Relaxed structures: P42/mnm SnO2(110) on Pmmn CrSBr(001)

3 cells of SnO2(110) on 4 of CrSBr(001), with [1-10] along [100]; the film is strained by +4.9% and −1.3% in the plane and +0.4% along its normal. The learned potential PET-MAD placed the film on the substrate, for up to three pairs of terminations. DFT then relaxed up to 6 Å on each side of the interface, with the rest of the substrate held and the rest of the film rigid, and the same atoms of each slab alone.

The interface (24 Br, 24 Cr, 72 O, 24 S and 36 Sn atoms), relaxed in r2SCAN+rVV10:
180
Lattice="7.0506 0 0 0 9.4919 0 0 0 57.6" pbc="T T F"
Br 0 2.373 7.049
Br 3.525 2.373 7.049
Br 0 7.119 7.049
Br 3.525 7.119 7.049
Cr 1.763 2.373 8.826
Cr 5.288 2.373 8.826
Cr 1.763 7.119 8.826
Cr 5.288 7.119 8.826
S 1.763 0 9.23
S 5.288 0 9.23
S 1.763 4.746 9.23
S 5.288 4.746 9.23
S 0 2.373 10.438
S 3.525 2.373 10.438
S 0 7.119 10.438
S 3.525 7.119 10.438
Cr 0 0 10.843
Cr 3.525 0 10.843
Cr 0 4.746 10.843
Cr 3.525 4.746 10.843
Br 1.763 0 12.62
Br 5.288 0 12.62
Br 1.763 4.746 12.62
Br 5.288 4.746 12.62
Br 0 2.373 15.022
Br 3.525 2.373 15.022
Br 0 7.119 15.022
Br 3.525 7.119 15.022
Cr 1.763 2.373 16.8
Cr 5.288 2.373 16.8
Cr 1.763 7.119 16.8
Cr 5.288 7.119 16.8
S 1.763 0 17.204
S 5.288 0 17.204
S 1.763 4.746 17.204
S 5.288 4.746 17.204
S 0 2.373 18.412
S 3.525 2.373 18.412
S 0 7.119 18.412
S 3.525 7.119 18.412
Cr 0 0 18.816
Cr 3.525 0 18.816
Cr 0 4.746 18.816
Cr 3.525 4.746 18.816
Br 1.763 0 20.594
Br 5.288 0 20.594
Br 1.763 4.746 20.594
Br 5.288 4.746 20.594
Br 0 2.373 22.996
Br 3.525 2.373 22.996
Br 0 7.119 22.996
Br 3.525 7.119 22.996
Cr 1.764 2.373 24.777
Cr 5.286 2.373 24.777
Cr 1.765 7.119 24.776
Cr 5.286 7.119 24.776
S 1.77 0 25.186
S 5.28 0 25.186
S 1.769 4.746 25.19
S 5.281 4.746 25.19
S 0 2.373 26.384
S 3.525 2.373 26.394
S 0 7.119 26.383
S 3.525 7.118 26.394
Cr 3.524 0 26.809
Cr -0.001 4.747 26.796
Cr 3.525 4.745 26.812
Cr -0.001 9.49 26.79
Br 1.737 -0.001 28.581
Br 5.312 -0.001 28.585
Br 1.744 4.746 28.588
Br 5.306 4.746 28.591
O 3.505 0.225 31.039
O 3.503 3.385 31.021
O 3.502 6.554 31.015
O 1.273 1.807 32.198
Sn 3.503 1.81 32.214
O 5.732 1.807 32.198
O 1.274 4.97 32.203
Sn 3.503 4.971 32.2
O 5.73 4.97 32.204
O 1.274 8.132 32.199
Sn 3.503 8.129 32.21
O 5.731 8.132 32.199
Sn 7.027 0.223 32.415
Sn 7.027 3.388 32.42
Sn 7.028 6.552 32.421
O 3.501 0.223 33.638
O 3.501 3.391 33.634
O 3.502 6.549 33.633
O 7.027 0.223 34.425
O 7.027 3.388 34.427
O 7.027 6.551 34.428
Sn 3.502 0.223 35.683
O 2.121 1.806 35.724
O 4.881 1.806 35.724
Sn 7.027 1.805 35.75
Sn 3.501 3.388 35.682
O 2.121 4.97 35.725
O 4.882 4.97 35.724
Sn 3.502 6.551 35.682
O 2.121 8.132 35.724
O 4.881 8.132 35.724
Sn 7.027 4.97 35.751
Sn 7.027 8.134 35.75
O 7.026 0.224 37.017
O 7.026 3.388 37.017
O 7.026 6.551 37.017
O 3.502 0.223 37.781
O 3.502 3.387 37.781
O 3.502 6.551 37.781
Sn 7.029 0.224 39.087
O 1.34 1.815 39.084
Sn 3.504 1.805 39.087
O 5.666 1.798 39.089
Sn 7.029 3.388 39.087
O 1.34 4.979 39.084
Sn 3.504 4.969 39.087
O 5.666 4.962 39.089
Sn 7.029 6.552 39.087
O 1.34 8.143 39.084
Sn 3.504 8.133 39.087
O 5.666 8.126 39.089
O 3.5 0.224 40.392
O 3.5 3.388 40.392
O 3.5 6.551 40.392
O 7.027 0.223 41.156
O 7.027 3.387 41.156
O 7.027 6.551 41.156
Sn 3.503 0.224 42.462
O 2.141 1.798 42.464
O 4.865 1.815 42.459
Sn 7.03 1.805 42.462
Sn 3.503 3.388 42.462
O 2.141 4.962 42.464
O 4.865 4.979 42.459
Sn 7.03 4.969 42.462
Sn 3.503 6.552 42.462
O 2.141 8.126 42.464
O 4.865 8.143 42.459
Sn 7.03 8.133 42.462
O 7.026 0.224 43.767
O 7.026 3.388 43.767
O 7.026 6.551 43.767
O 3.502 0.223 44.531
O 3.502 3.387 44.531
O 3.502 6.551 44.531
O 1.352 1.807 45.826
Sn 3.5 1.805 45.795
O 5.647 1.806 45.827
O 1.352 4.971 45.826
Sn 3.5 4.969 45.795
O 5.647 4.97 45.827
O 1.352 8.134 45.826
Sn 3.5 8.133 45.795
O 5.647 8.133 45.827
Sn 7.025 0.224 45.869
Sn 7.025 3.388 45.869
Sn 7.025 6.552 45.869
O 3.498 0.223 47.114
O 3.498 3.387 47.114
O 3.498 6.551 47.114
O 7.026 0.222 47.925
O 7.026 3.385 47.925
O 7.026 6.549 47.925
Sn 3.499 0.225 49.124
Sn 3.499 3.389 49.124
Sn 3.499 6.553 49.124
O 2.205 1.807 49.366
O 4.793 1.807 49.362
Sn 7.025 1.805 49.355
O 2.205 4.971 49.366
O 4.793 4.971 49.362
Sn 7.025 4.969 49.355
O 2.205 8.135 49.366
O 4.793 8.135 49.362
Sn 7.025 8.133 49.355
O 7.02 0.223 50.537
O 7.02 3.388 50.537
O 7.02 6.551 50.537

The strained slab of P42/mnm SnO2(110) alone (72 O and 36 Sn atoms), relaxed in r2SCAN+rVV10:
108
Lattice="7.0506 0 0 0 9.4919 0 0 0 33.6" pbc="T T F"
O 3.498 0.223 7.039
O 3.498 3.387 7.039
O 3.498 6.551 7.039
O 1.269 1.805 8.224
Sn 3.499 1.805 8.219
O 5.729 1.805 8.223
O 1.268 4.969 8.224
Sn 3.499 4.969 8.219
O 5.73 4.969 8.223
O 1.268 8.133 8.224
Sn 3.499 8.133 8.219
O 5.73 8.133 8.223
Sn 7.024 0.224 8.454
Sn 7.024 3.387 8.454
Sn 7.024 6.551 8.454
O 3.5 0.223 9.654
O 3.5 3.386 9.653
O 3.5 6.551 9.653
O 7.025 0.223 10.457
O 7.025 3.387 10.457
O 7.025 6.551 10.457
Sn 3.5 0.223 11.701
O 2.12 1.805 11.748
O 4.88 1.805 11.747
Sn 3.5 3.387 11.701
O 2.12 4.969 11.748
O 4.88 4.969 11.747
Sn 3.5 6.551 11.701
O 2.12 8.133 11.749
O 4.881 8.133 11.748
Sn 7.025 1.805 11.779
Sn 7.025 4.969 11.779
Sn 7.025 8.133 11.779
O 7.025 0.223 13.043
O 7.025 3.387 13.043
O 7.025 6.551 13.043
O 3.502 0.223 13.807
O 3.502 3.387 13.807
O 3.502 6.551 13.807
Sn 7.028 0.224 15.113
O 1.34 1.815 15.11
Sn 3.504 1.805 15.113
O 5.665 1.798 15.115
Sn 7.028 3.388 15.113
O 1.34 4.979 15.11
Sn 3.504 4.969 15.113
O 5.665 4.962 15.115
Sn 7.028 6.552 15.113
O 1.34 8.143 15.11
Sn 3.504 8.133 15.113
O 5.665 8.126 15.115
O 3.5 0.223 16.418
O 3.5 3.387 16.418
O 3.5 6.551 16.418
O 7.027 0.223 17.182
O 7.027 3.387 17.182
O 7.027 6.551 17.182
Sn 3.503 0.224 18.488
O 2.14 1.798 18.49
O 4.865 1.815 18.485
Sn 7.029 1.805 18.488
Sn 3.503 3.388 18.488
O 2.14 4.962 18.49
O 4.865 4.979 18.485
Sn 7.029 4.969 18.488
Sn 3.503 6.552 18.488
O 2.14 8.126 18.49
O 4.865 8.143 18.485
Sn 7.029 8.133 18.488
O 7.025 0.223 19.793
O 7.025 3.387 19.793
O 7.025 6.551 19.793
O 3.502 0.223 20.557
O 3.502 3.387 20.557
O 3.502 6.551 20.557
Sn 3.5 1.804 21.821
Sn 3.5 4.968 21.821
Sn 3.5 8.132 21.821
Sn 7.025 0.223 21.895
O 1.352 1.806 21.852
O 5.647 1.805 21.853
Sn 7.025 3.387 21.895
O 1.352 4.97 21.852
O 5.647 4.969 21.853
Sn 7.025 6.551 21.895
O 1.352 8.134 21.852
O 5.647 8.133 21.853
O 3.497 0.223 23.14
O 3.497 3.387 23.14
O 3.497 6.551 23.14
O 7.026 0.221 23.951
O 7.026 3.385 23.951
O 7.026 6.549 23.951
Sn 3.499 0.225 25.15
Sn 3.499 3.389 25.15
Sn 3.499 6.553 25.15
O 2.205 1.807 25.392
O 4.792 1.807 25.388
Sn 7.024 1.805 25.381
O 2.205 4.971 25.392
O 4.792 4.971 25.388
Sn 7.024 4.969 25.381
O 2.205 8.135 25.392
O 4.792 8.135 25.388
Sn 7.024 8.133 25.381
O 7.019 0.223 26.563
O 7.019 3.387 26.563
O 7.019 6.551 26.563
